Relaxed structures: Fdd2 Sr3As4(010) on Pm-3m SrTiO3(110)

2 cells of Sr3As4(010) on 4 of SrTiO3(110), with [10-1] along [001]; the film is strained by +0.7% and −3.9% in the plane and +1.3% along its normal. The learned potential PET-MAD placed the film on the substrate, for up to three pairs of terminations. DFT then relaxed up to 6 Å on each side of the interface, with the rest of the substrate held and the rest of the film rigid, and the same atoms of each slab alone.

The strained slab of Fdd2 Sr3As4(010) alone (40 As and 30 Sr atoms), relaxed in r2SCAN+rVV10:
70
Lattice="-7.804 0 0 -3.902 -11.0365 0 0 0 34.56" pbc="T T F"
As -9.768 -9.75 6.822
As -3.915 -4.232 6.822
Sr -3.908 -7.362 6.852
Sr -5.859 -1.844 6.852
As -5.703 -9.763 7.984
As -7.654 -4.245 7.984
As -8.034 -10.68 8.255
As -2.18 -5.161 8.254
Sr -8.018 -7.565 8.368
Sr -2.166 -2.046 8.368
As -5.211 -7.919 9.635
As -7.162 -2.401 9.635
Sr -10.838 -10.177 9.772
Sr -4.985 -4.658 9.772
Sr -6.914 -10.114 11.201
Sr -8.865 -4.596 11.201
As -9.147 -7.894 11.348
As -3.294 -2.376 11.348
As -4.199 -10.739 12.733
As -6.15 -5.221 12.733
As -9.639 -9.823 12.821
Sr -4.042 -7.517 12.772
As -3.786 -4.305 12.821
Sr -5.993 -1.998 12.772
As -5.856 -9.663 14.189
Sr -8.007 -7.342 14.244
As -7.807 -4.145 14.189
Sr -2.154 -1.824 14.244
Sr -10.935 -10.095 15.792
As -2.926 -6.892 15.843
Sr -5.082 -4.576 15.792
As -4.876 -1.374 15.843
As -6.711 -7.056 17.217
As -0.858 -1.538 17.217
Sr -6.967 -10.267 17.262
As -9.074 -7.97 17.299
Sr -8.918 -4.749 17.262
As -3.221 -2.451 17.299
As -4.277 -10.666 18.724
As -6.228 -5.148 18.724
Sr -4.008 -7.391 18.811
Sr -5.959 -1.872 18.811
Sr -7.914 -7.396 20.279
Sr -2.061 -1.878 20.279
As -8.177 -10.671 20.372
As -2.324 -5.152 20.372
Sr -10.87 -10.276 21.83
As -5.175 -7.98 21.791
Sr -5.018 -4.758 21.83
As -7.125 -2.462 21.791
As -2.811 -7.064 21.878
As -4.762 -1.545 21.878
As -6.831 -6.896 23.219
As -0.978 -1.377 23.219
Sr -7.059 -10.099 23.292
Sr -9.01 -4.581 23.292
Sr -4.065 -7.363 24.834
Sr -6.016 -1.845 24.834
As -9.757 -9.703 24.92
As -3.904 -4.185 24.92
As -5.802 -9.793 26.215
Sr -7.895 -7.483 26.184
As -7.753 -4.275 26.215
Sr -2.042 -1.965 26.184
As -8.119 -10.684 26.51
As -2.266 -5.165 26.51
Sr -11.018 -10.371 27.727
Sr -5.165 -4.852 27.727
As -5.205 -7.957 27.765
As -7.156 -2.439 27.765
